Relaxed structures: amorphous Ca0.6Si0.4O1.02N0.25 on 4H-SiC

The learned potential PET-MAD made the insulator by melting and quenching. DFT then relaxed each cell, the stacks only partly.

A periodic stack with two interfaces, and hydrogen caps where the channel is cut (C120Ca29H24N14O58Si139), relaxed in r2SCAN:
384
Lattice="9.2284 5.328 0 -9.2284 5.328 0 0 0 47.3031" pbc="T T T"
Si -1.56 2.672 0.003
Si 1.571 2.665 0.057
Si 4.609 2.661 0.083
Si -3.101 5.32 0.068
Si -0.022 5.318 0.054
Si 3.087 5.287 0.063
C 0.005 1.771 0.534
C -4.631 4.441 0.624
C 1.527 4.439 0.647
C 7.693 4.446 0.558
C 4.651 4.45 0.628
C -3.078 7.103 0.602
C -0.022 7.095 0.608
C 3.071 7.071 0.62
C 1.533 9.746 0.582
C -3.073 1.792 0.655
C 3.077 1.776 0.672
C -1.555 4.434 0.666
Si -3.074 1.779 2.521
Si 0 1.769 2.486
Si -4.62 4.439 2.509
Si -1.544 4.435 2.539
Si 1.535 4.443 2.534
Si 4.627 4.447 2.522
Si -6.153 7.099 2.534
Si -3.075 7.105 2.513
Si -0.005 7.106 2.499
Si 3.075 7.098 2.51
Si -1.534 9.768 2.474
Si 1.534 9.762 2.477
C -1.538 0.888 3.142
C 1.538 0.888 3.142
C -6.152 3.552 3.142
C -3.076 3.552 3.142
C 0 3.552 3.142
C 3.076 3.552 3.142
C 6.152 3.552 3.142
C -4.614 6.216 3.142
C -1.538 6.216 3.142
C 1.538 6.216 3.142
C 4.614 6.216 3.142
C 0 8.88 3.142
Si -1.538 0.888 5.036
Si 1.538 0.888 5.036
Si -6.152 3.552 5.036
Si -3.076 3.552 5.036
Si 0 3.552 5.036
Si 3.076 3.552 5.036
Si 6.152 3.552 5.036
Si -4.614 6.216 5.036
Si -1.538 6.216 5.036
Si 1.538 6.216 5.036
Si 4.614 6.216 5.036
Si 0 8.88 5.036
C -3.076 1.776 5.666
C 0 1.776 5.666
C 3.076 1.776 5.666
C -7.69 4.44 5.666
C -4.614 4.44 5.666
C -1.538 4.44 5.666
C 1.538 4.44 5.666
C 4.614 4.44 5.666
C 7.69 4.44 5.666
C -3.076 7.104 5.666
C 0 7.104 5.666
C 3.076 7.104 5.666
Si -3.076 1.776 7.554
Si 0 1.776 7.554
Si 3.076 1.776 7.554
Si -7.69 4.44 7.554
Si -4.614 4.44 7.554
Si -1.538 4.44 7.554
Si 1.538 4.44 7.554
Si 4.614 4.44 7.554
Si 7.69 4.44 7.554
Si -3.076 7.104 7.554
Si 0 7.104 7.554
Si 3.076 7.104 7.554
C 0 0 8.178
C -4.614 2.664 8.178
C -1.538 2.664 8.178
C 1.538 2.664 8.178
C 4.614 2.664 8.178
C -6.152 5.328 8.178
C -3.076 5.328 8.178
C 0 5.328 8.178
C 3.076 5.328 8.178
C 6.152 5.328 8.178
C -1.538 7.992 8.178
C 1.538 7.992 8.178
Si 0 0 10.071
Si -4.614 2.664 10.071
Si -1.538 2.664 10.071
Si 1.538 2.664 10.071
Si 4.614 2.664 10.071
Si -6.152 5.328 10.071
Si -3.076 5.328 10.071
Si 0 5.328 10.071
Si 3.076 5.328 10.071
Si 6.152 5.328 10.071
Si -1.538 7.992 10.071
Si 1.538 7.992 10.071
C -3.076 1.776 10.702
C 0 1.776 10.702
C 3.076 1.776 10.702
C -7.69 4.44 10.702
C -4.614 4.44 10.702
C -1.538 4.44 10.702
C 1.538 4.44 10.702
C 4.614 4.44 10.702
C 7.69 4.44 10.702
C -3.076 7.104 10.702
C 0 7.104 10.702
C 3.076 7.104 10.702
H -3.076 1.776 11.772
H 0 1.776 11.772
H 3.076 1.776 11.772
H -7.69 4.44 11.772
H -4.614 4.44 11.772
H -1.538 4.44 11.772
H 1.538 4.44 11.772
H 4.614 4.44 11.772
H 7.69 4.44 11.772
H -3.076 7.104 11.772
H 0 7.104 11.772
H 3.076 7.104 11.772
H -3.076 1.776 15.632
H 0 1.776 15.632
H 3.076 1.776 15.632
H -7.69 4.44 15.632
H -4.614 4.44 15.632
H -1.538 4.44 15.632
H 1.538 4.44 15.632
H 4.614 4.44 15.632
H 7.69 4.44 15.632
H -3.076 7.104 15.632
H 0 7.104 15.632
H 3.076 7.104 15.632
C -3.076 1.776 16.702
C 0 1.776 16.702
C 3.076 1.776 16.702
C -7.69 4.44 16.702
C -4.614 4.44 16.702
C -1.538 4.44 16.702
C 1.538 4.44 16.702
C 4.614 4.44 16.702
C 7.69 4.44 16.702
C -3.076 7.104 16.702
C 0 7.104 16.702
C 3.076 7.104 16.702
Si 0 0 17.333
Si -4.614 2.664 17.333
Si -1.538 2.664 17.333
Si 1.538 2.664 17.333
Si 4.614 2.664 17.333
Si -6.152 5.328 17.333
Si -3.076 5.328 17.333
Si 0 5.328 17.333
Si 3.076 5.328 17.333
Si 6.152 5.328 17.333
Si -1.538 7.992 17.333
Si 1.538 7.992 17.333
C 0 0 19.227
C -4.614 2.664 19.227
C -1.538 2.664 19.227
C 1.538 2.664 19.227
C 4.614 2.664 19.227
C -6.152 5.328 19.227
C -3.076 5.328 19.227
C 0 5.328 19.227
C 3.076 5.328 19.227
C 6.152 5.328 19.227
C -1.538 7.992 19.227
C 1.538 7.992 19.227
Si -3.076 1.776 19.85
Si 0 1.776 19.85
Si 3.076 1.776 19.85
Si -7.69 4.44 19.85
Si -4.614 4.44 19.85
Si -1.538 4.44 19.85
Si 1.538 4.44 19.85
Si 4.614 4.44 19.85
Si 7.69 4.44 19.85
Si -3.076 7.104 19.85
Si 0 7.104 19.85
Si 3.076 7.104 19.85
C -3.076 1.776 21.738
C 0 1.776 21.738
C 3.076 1.776 21.738
C -7.69 4.44 21.738
C -4.614 4.44 21.738
C -1.538 4.44 21.738
C 1.538 4.44 21.738
C 4.614 4.44 21.738
C 7.69 4.44 21.738
C -3.076 7.104 21.738
C 0 7.104 21.738
C 3.076 7.104 21.738
Si -1.538 0.888 22.369
Si 1.538 0.888 22.369
Si -6.152 3.552 22.369
Si -3.076 3.552 22.369
Si 0 3.552 22.369
Si 3.076 3.552 22.369
Si 6.152 3.552 22.369
Si -4.614 6.216 22.369
Si -1.538 6.216 22.369
Si 1.538 6.216 22.369
Si 4.614 6.216 22.369
Si 0 8.88 22.369
C -1.538 0.888 24.262
C 1.538 0.888 24.262
C -6.152 3.552 24.262
C -3.076 3.552 24.262
C 0 3.552 24.262
C 3.076 3.552 24.262
C 6.152 3.552 24.262
C -4.614 6.216 24.262
C -1.538 6.216 24.262
C 1.538 6.216 24.262
C 4.614 6.216 24.262
C 0 8.88 24.262
Si 3.075 1.777 24.847
Si -3.083 1.783 24.887
Si 0.008 1.775 24.865
Si -4.602 4.437 24.909
Si -1.539 4.448 24.93
Si 1.537 4.44 24.933
Si 4.617 4.441 24.91
Si 7.687 4.444 24.854
Si -3.08 7.098 24.893
Si 0.003 7.092 24.898
Si 3.07 7.102 24.937
Si 1.536 9.764 24.869
C 0.017 1.778 26.74
C 7.688 4.455 26.71
C -6.158 7.097 26.686
C -3.086 1.796 26.765
C -4.594 4.441 26.797
C 4.63 4.443 26.845
C -3.086 7.106 26.792
C -0.009 7.089 26.787
C 1.535 9.762 26.751
C 1.544 4.43 26.863
C -1.533 4.459 26.858
C 3.056 7.098 26.889
Si 0.004 0.007 27.325
Si -1.525 2.668 27.319
Si -6.143 5.323 27.295
Si -1.553 8.006 27.292
Si 1.565 2.626 27.386
Si 6.181 5.362 27.374
Si -4.649 7.96 27.36
Si 1.495 8.008 27.411
Si -4.613 2.684 27.506
Si -3.078 5.35 27.544
Si 3.084 5.303 27.515
Si 0.008 5.335 27.573
O -6.178 5.447 28.926
O -1.484 8.177 28.948
O -1.364 2.44 28.963
O 1.709 2.389 29.04
O 6.409 5.554 29.035
O -4.874 7.765 28.987
O -4.581 2.718 29.111
O 3.176 5.223 29.147
N 9.073 5.269 29.092
O 1.181 8.216 29.071
O 0.053 5.369 29.194
O -3.098 5.496 29.159
Si -0.192 8.979 29.641
Si -1.438 0.928 29.657
Si -6.175 6.925 29.718
Ca -0.176 3.611 30.637
Ca -4.626 4.507 30.557
Ca -3.021 7.453 30.583
Si 3.258 4.767 30.744
Ca 5.223 6.7 30.877
O 4.698 4.149 31.141
Ca 1.103 6.887 31.122
O -1.58 1.287 31.185
O 1.912 4.026 31.237
O -0.375 8.645 31.171
N -5.886 6.57 31.283
O 3.144 6.184 31.569
O -3.813 3.136 32.129
Ca 1.466 1.524 32.775
Ca 4.42 2.587 32.87
O 0.018 3.337 33.125
N -2.706 6.987 33.067
Ca 1.662 4.897 33.348
Ca -1.941 2.324 33.363
Ca -1.001 8.602 33.407
O -0.203 0.213 33.546
O 0.953 7.091 33.452
Ca -4.655 3.646 34.053
N 2.776 3.131 34.426
N -4.992 5.985 34.525
Si -3.196 6.127 34.476
O -2.685 4.505 34.612
O 6.265 4.569 35.068
O 5.401 7.079 35.078
Si 0.061 0.25 35.16
Si -6.152 6.975 35.285
Ca 0.523 3.167 35.493
Ca 1.426 7.666 35.464
N 1.52 1.01 35.562
O -0.063 9.303 35.61
Ca 4.046 4.508 35.76
Si 6.397 6.026 35.842
N -1.193 1.286 35.871
N -2.804 6.681 36.118
O 1.885 5.404 36.185
O 3.818 2.284 36.772
Ca -2.485 4.318 36.844
Ca -1.951 8.716 36.863
Si -4.036 6.756 37.291
N 5.847 5.537 37.449
O -0.203 4.43 37.513
Si 1.075 5.442 37.6
O 0.65 7.08 37.673
N -4.425 5.252 37.942
O 4.606 7.905 37.96
O 2.322 9.154 38.072
Ca -0.704 0.932 38.212
Si -5.28 3.963 38.535
O -3.48 7.727 38.536
Si 0.955 8.428 38.594
O -0.392 9.326 38.569
Si 5.461 6.661 38.677
O 1.893 5.056 38.951
Ca 4.059 3.872 39.068
O -2.403 2.03 39.291
O 0.606 1.715 39.857
O 4.558 5.987 39.867
Ca -0.017 4.003 40.039
O 1.133 8.009 40.144
O -5.172 3.994 40.169
Ca -3.941 6.068 40.256
Ca -1.058 8.598 40.711
O 3.743 2.54 40.792
N -1.929 5.12 40.848
Ca 2.433 6.338 40.879
Ca -7.018 4.39 41.336
Si 0.353 1.288 41.38
Ca -2.772 2.89 41.419
O -0.069 10.379 41.631
O 0.567 5.502 41.894
O -0.593 2.346 42.128
Si -1.038 5.733 42.124
O 1.827 1.308 42.248
Si 3.336 2.138 42.303
O -1.332 7.335 42.58
O -4.836 6.257 42.734
O 2.449 8.39 42.979
N 3.248 3.429 43.376
O 5.803 7.272 43.364
O -1.641 4.901 43.515
Ca -5.181 4.372 44.127
Ca -3.134 7.237 44.148
Ca 0.166 8.689 44.22
Ca 0.264 1.793 44.265
Ca 2.995 6.749 44.314
Si -3.203 1.891 44.947
Si 3.158 3.449 45
Si -1.581 4.505 45.064
N -1.721 2.82 45.491
O 0.033 10.631 45.535
O 6.226 5.691 45.618
N 4.634 7.911 45.604
O -1.576 7.978 45.589
O 4.489 2.742 45.715
O 1.784 2.765 45.685
O 3.101 4.971 45.7
O -0.207 5.104 45.709
O -2.933 5.292 45.668
O -6.136 5.448 45.664
O 1.538 7.766 45.662
Si -6.168 5.334 47.249
Si -1.541 7.997 47.209
Si 0.018 10.622 47.166
Si 6.181 5.381 47.264
Si 1.535 7.949 47.264
Si 4.593 7.988 47.291

A periodic stack with two interfaces, and hydrogen caps where the channel is cut (C120Ca29H24N14O58Si139), relaxed in r2SCAN:
384
Lattice="9.2284 5.328 0 -9.2284 5.328 0 0 0 46.5873" pbc="T T T"
Si 4.61 2.696 -0.003
Si 1.542 2.643 0.05
Si -1.545 2.669 0.107
Si -6.154 5.339 0.092
Si 4.637 7.965 0.063
Si 0.011 10.647 0.101
C 0.04 7.104 0.521
C -4.626 4.43 0.615
C 1.524 4.417 0.573
C 4.627 4.447 0.63
C -1.553 4.451 0.604
C -3.055 7.122 0.574
C 3.103 7.103 0.631
C -1.528 9.752 0.582
C -0.002 1.774 0.653
C 3.088 1.782 0.652
C -7.683 4.46 0.687
C 6.162 7.092 0.687
Si 0 1.78 2.542
Si 3.08 1.783 2.531
Si -4.618 4.435 2.521
Si -1.536 4.448 2.496
Si 1.54 4.439 2.469
Si 4.612 4.445 2.493
Si -3.065 7.112 2.483
Si 0.007 7.099 2.453
Si 3.081 7.093 2.5
Si 6.147 7.098 2.545
Si -1.54 9.756 2.502
Si 1.539 9.766 2.547
C -1.538 0.888 3.142
C 1.538 0.888 3.142
C -6.152 3.552 3.142
C -3.076 3.552 3.142
C 0 3.552 3.142
C 3.076 3.552 3.142
C 6.152 3.552 3.142
C -4.614 6.216 3.142
C -1.538 6.216 3.142
C 1.538 6.216 3.142
C 4.614 6.216 3.142
C 0 8.88 3.142
Si -1.538 0.888 5.036
Si 1.538 0.888 5.036
Si -6.152 3.552 5.036
Si -3.076 3.552 5.036
Si 0 3.552 5.036
Si 3.076 3.552 5.036
Si 6.152 3.552 5.036
Si -4.614 6.216 5.036
Si -1.538 6.216 5.036
Si 1.538 6.216 5.036
Si 4.614 6.216 5.036
Si 0 8.88 5.036
C -3.076 1.776 5.666
C 0 1.776 5.666
C 3.076 1.776 5.666
C -7.69 4.44 5.666
C -4.614 4.44 5.666
C -1.538 4.44 5.666
C 1.538 4.44 5.666
C 4.614 4.44 5.666
C 7.69 4.44 5.666
C -3.076 7.104 5.666
C 0 7.104 5.666
C 3.076 7.104 5.666
Si -3.076 1.776 7.554
Si 0 1.776 7.554
Si 3.076 1.776 7.554
Si -7.69 4.44 7.554
Si -4.614 4.44 7.554
Si -1.538 4.44 7.554
Si 1.538 4.44 7.554
Si 4.614 4.44 7.554
Si 7.69 4.44 7.554
Si -3.076 7.104 7.554
Si 0 7.104 7.554
Si 3.076 7.104 7.554
C 0 0 8.178
C -4.614 2.664 8.178
C -1.538 2.664 8.178
C 1.538 2.664 8.178
C 4.614 2.664 8.178
C -6.152 5.328 8.178
C -3.076 5.328 8.178
C 0 5.328 8.178
C 3.076 5.328 8.178
C 6.152 5.328 8.178
C -1.538 7.992 8.178
C 1.538 7.992 8.178
Si 0 0 10.071
Si -4.614 2.664 10.071
Si -1.538 2.664 10.071
Si 1.538 2.664 10.071
Si 4.614 2.664 10.071
Si -6.152 5.328 10.071
Si -3.076 5.328 10.071
Si 0 5.328 10.071
Si 3.076 5.328 10.071
Si 6.152 5.328 10.071
Si -1.538 7.992 10.071
Si 1.538 7.992 10.071
C -3.076 1.776 10.702
C 0 1.776 10.702
C 3.076 1.776 10.702
C -7.69 4.44 10.702
C -4.614 4.44 10.702
C -1.538 4.44 10.702
C 1.538 4.44 10.702
C 4.614 4.44 10.702
C 7.69 4.44 10.702
C -3.076 7.104 10.702
C 0 7.104 10.702
C 3.076 7.104 10.702
H -3.076 1.776 11.772
H 0 1.776 11.772
H 3.076 1.776 11.772
H -7.69 4.44 11.772
H -4.614 4.44 11.772
H -1.538 4.44 11.772
H 1.538 4.44 11.772
H 4.614 4.44 11.772
H 7.69 4.44 11.772
H -3.076 7.104 11.772
H 0 7.104 11.772
H 3.076 7.104 11.772
H -3.076 1.776 15.632
H 0 1.776 15.632
H 3.076 1.776 15.632
H -7.69 4.44 15.632
H -4.614 4.44 15.632
H -1.538 4.44 15.632
H 1.538 4.44 15.632
H 4.614 4.44 15.632
H 7.69 4.44 15.632
H -3.076 7.104 15.632
H 0 7.104 15.632
H 3.076 7.104 15.632
C -3.076 1.776 16.702
C 0 1.776 16.702
C 3.076 1.776 16.702
C -7.69 4.44 16.702
C -4.614 4.44 16.702
C -1.538 4.44 16.702
C 1.538 4.44 16.702
C 4.614 4.44 16.702
C 7.69 4.44 16.702
C -3.076 7.104 16.702
C 0 7.104 16.702
C 3.076 7.104 16.702
Si 0 0 17.333
Si -4.614 2.664 17.333
Si -1.538 2.664 17.333
Si 1.538 2.664 17.333
Si 4.614 2.664 17.333
Si -6.152 5.328 17.333
Si -3.076 5.328 17.333
Si 0 5.328 17.333
Si 3.076 5.328 17.333
Si 6.152 5.328 17.333
Si -1.538 7.992 17.333
Si 1.538 7.992 17.333
C 0 0 19.227
C -4.614 2.664 19.227
C -1.538 2.664 19.227
C 1.538 2.664 19.227
C 4.614 2.664 19.227
C -6.152 5.328 19.227
C -3.076 5.328 19.227
C 0 5.328 19.227
C 3.076 5.328 19.227
C 6.152 5.328 19.227
C -1.538 7.992 19.227
C 1.538 7.992 19.227
Si -3.076 1.776 19.85
Si 0 1.776 19.85
Si 3.076 1.776 19.85
Si -7.69 4.44 19.85
Si -4.614 4.44 19.85
Si -1.538 4.44 19.85
Si 1.538 4.44 19.85
Si 4.614 4.44 19.85
Si 7.69 4.44 19.85
Si -3.076 7.104 19.85
Si 0 7.104 19.85
Si 3.076 7.104 19.85
C -3.076 1.776 21.738
C 0 1.776 21.738
C 3.076 1.776 21.738
C -7.69 4.44 21.738
C -4.614 4.44 21.738
C -1.538 4.44 21.738
C 1.538 4.44 21.738
C 4.614 4.44 21.738
C 7.69 4.44 21.738
C -3.076 7.104 21.738
C 0 7.104 21.738
C 3.076 7.104 21.738
Si -1.538 0.888 22.369
Si 1.538 0.888 22.369
Si -6.152 3.552 22.369
Si -3.076 3.552 22.369
Si 0 3.552 22.369
Si 3.076 3.552 22.369
Si 6.152 3.552 22.369
Si -4.614 6.216 22.369
Si -1.538 6.216 22.369
Si 1.538 6.216 22.369
Si 4.614 6.216 22.369
Si 0 8.88 22.369
C -1.538 0.888 24.262
C 1.538 0.888 24.262
C -6.152 3.552 24.262
C -3.076 3.552 24.262
C 0 3.552 24.262
C 3.076 3.552 24.262
C 6.152 3.552 24.262
C -4.614 6.216 24.262
C -1.538 6.216 24.262
C 1.538 6.216 24.262
C 4.614 6.216 24.262
C 0 8.88 24.262
Si 0.001 7.095 24.841
Si -0.006 1.782 24.873
Si -7.685 4.441 24.856
Si -4.618 4.442 24.896
Si -1.55 4.434 24.927
Si 1.534 4.439 24.858
Si 4.612 4.443 24.898
Si 7.686 4.442 24.905
Si -6.144 7.107 24.889
Si -3.08 7.095 24.902
Si 3.087 7.1 24.895
Si 6.143 7.101 24.941
C -0.01 1.789 26.736
C -7.689 4.44 26.723
C 1.521 4.439 26.725
C 0.008 7.081 26.685
C 3.089 1.796 26.791
C 4.598 4.445 26.802
C -4.642 4.455 26.775
C -3.082 7.092 26.816
C 3.086 7.096 26.797
C -1.577 4.423 26.878
C 7.68 4.434 26.861
C 6.118 7.093 26.875
Si 0.026 0.023 27.318
Si 1.529 2.683 27.332
Si 1.539 7.99 27.278
Si 4.635 2.684 27.448
Si -6.177 5.344 27.385
Si -0.008 5.314 27.361
Si 3.041 5.319 27.382
Si -1.506 7.937 27.352
Si -1.546 2.608 27.523
Si -4.654 2.715 27.534
Si -3.142 5.319 27.48
Si 6.112 5.317 27.482
O 0.281 0.196 28.943
O 1.382 7.946 28.917
O 2.863 5.173 29.037
O -1.26 7.689 28.963
O -1.505 2.443 29.124
N 1.542 2.737 29.1
O 4.811 2.801 29.087
N 0.216 5.401 29.113
N -4.79 2.98 29.217
O 6.005 5.165 29.181
O -3.422 5.268 29.155
N -6.271 5.455 29.16
Si 0.134 7.076 29.576
Si 1.55 1.085 29.654
Si 1.543 4.387 29.7
Si -4.858 4.58 29.851
Si 5.43 3.862 30.175
Ca -2.189 3.742 30.722
Ca 7.871 5.643 30.836
Ca 4.562 6.693 30.912
Ca 1.847 9.168 31.042
O 1.063 0.759 31.138
O 0.335 7.51 31.084
O -2.546 8.753 31.079
O 4.378 4.46 31.224
O 1.485 4.469 31.293
N -4.888 4.461 31.534
N -2.697 1.819 32.131
O -0.953 5.033 32.261
Ca -1.411 7.313 32.349
Si 0.654 4.914 32.674
Si -5.513 5.021 33.087
O -5.782 6.631 33.105
Ca 1.187 1.429 33.225
Ca 4.675 3.182 33.216
O -7.037 4.28 33.21
O 8.011 5.187 33.337
O 1.283 6.226 33.36
O 0.797 3.622 33.643
Si 6.804 6.31 33.582
O -2.893 7.186 33.934
Ca -2.257 4.005 33.964
O 5.399 5.507 34.266
Ca 2.711 7.623 34.431
N -4.651 4.407 34.465
O -1.985 1.941 34.831
Ca -0.208 9.709 35.203
O 1.065 1.332 35.387
O -1.566 5.533 35.548
Si -2.451 6.897 35.451
O 4.152 3.587 35.555
Ca 1.824 3.852 35.59
Si 4.607 5.138 35.693
O 3.198 5.925 35.892
Si -4.603 4.891 36.067
O -1.819 8.237 36.109
O 1.564 8.345 36.192
O -3.819 6.37 36.39
O -6.18 5.242 36.794
Si 1.469 1.116 36.907
Ca -2.149 2.093 37.02
O 5.608 5.433 36.995
O -3.882 3.815 37.063
Si 1.883 9.406 37.362
N -8.662 5.139 37.53
N 1.955 2.525 37.639
Ca -1.859 5.212 37.842
Ca 4.321 2.514 37.886
Ca 1.756 6.517 37.953
O -0.638 3.321 38.17
Ca -1.208 8.824 38.264
O -0.457 6.805 38.412
Si 5.383 5.546 38.714
O 2.377 8.695 38.707
Si 0.875 3.158 38.851
O 3.905 6.167 38.931
O 6.371 6.792 39.09
Ca -4.654 3.12 39.248
N 5.721 4.007 39.337
O 1.402 4.647 39.25
O -4.971 6.433 39.66
O -2.994 4.636 39.896
O 0.769 2.143 40.115
Ca -0.387 5.957 40.541
Si -3.761 5.893 40.603
Ca -1.485 2.505 40.741
O -2.61 7.122 40.723
O -1.141 9.328 40.7
Si -2.696 8.827 40.782
Ca 1.171 9.253 40.766
Ca 2.85 5.587 40.888
Ca 2.728 1.851 41.271
N 1.248 7.115 41.389
O -0.677 4.186 41.839
N 2.435 7.744 41.973
O -4.322 5.605 42.096
O 2.885 3.822 42.196
O 5.969 3.8 42.267
O -2.791 2.034 42.774
O -7.73 5.894 42.769
Ca 0.975 3.784 43.296
Ca -5.727 3.679 43.47
Ca 7.788 4.603 43.487
Ca -1.936 4.315 43.614
Ca -3.359 7.116 43.654
Ca 0.668 7.065 43.716
Ca 4.261 4.59 43.784
Si -2.994 1.75 44.35
Si -7.688 6.076 44.361
N -0.071 5.182 44.723
O -1.471 8.071 44.782
O 1.501 2.293 44.941
O -4.328 2.579 44.948
N 6.191 5.492 44.852
O -1.679 2.542 45.02
O 4.505 2.757 44.962
O -9.044 5.377 44.988
O -6.325 5.428 44.986
O -3.28 5.358 44.955
O 1.88 8.253 44.992
Si -0.003 5.291 46.399
Si 3.063 5.328 46.409
Si -1.496 7.983 46.461
Si -3.101 5.341 46.565
Si 6.15 5.322 46.582
Si 1.622 8.033 46.577
